Relaxed structures: Bi2Te2S on ZrNBr

In the stack, the two sheets are strained by up to about 3% to share a cell.

The stack (Bi6Br8N8S3Te6Zr8), relaxed in r2SCAN+rVV10:
39
Lattice="7.318 0 0 -3.659 6.3376 0 0 0 31.2538" pbc="T T F"
Br 1.829 1.056 7.008
Br 5.488 1.056 7.008
Br 0 4.225 7.008
Br 3.659 4.225 7.008
Zr 0 0 8.984
Zr 3.659 0 8.984
Zr -1.829 3.169 8.984
Zr 1.829 3.169 8.984
N 0 2.113 9.416
N 3.659 2.113 9.417
N -1.83 5.281 9.416
N 1.829 5.282 9.416
N -0.001 0.001 11.14
N 3.658 0 11.14
N -1.828 3.168 11.14
N 1.829 3.17 11.14
Zr 0 2.113 11.575
Zr 3.659 2.113 11.573
Zr -1.83 5.281 11.574
Zr 1.829 5.282 11.574
Br 1.823 1.062 13.548
Br 3.667 4.224 13.54
Br 5.485 1.051 13.552
Br 0.001 4.226 13.558
Te 2.754 0.165 17.193
Te -0.907 2.286 17.191
Te 2.741 4.397 17.199
Bi 0.31 0.171 18.982
Bi 3.969 2.281 18.982
Bi 0.31 4.395 18.983
S 5.19 0.172 20.728
S 1.532 2.28 20.73
S -2.127 4.393 20.731
Bi 2.749 0.171 22.476
Bi -0.91 2.282 22.476
Bi 2.75 4.395 22.476
Te 0.31 0.17 24.261
Te 3.969 2.282 24.261
Te 0.31 4.395 24.261
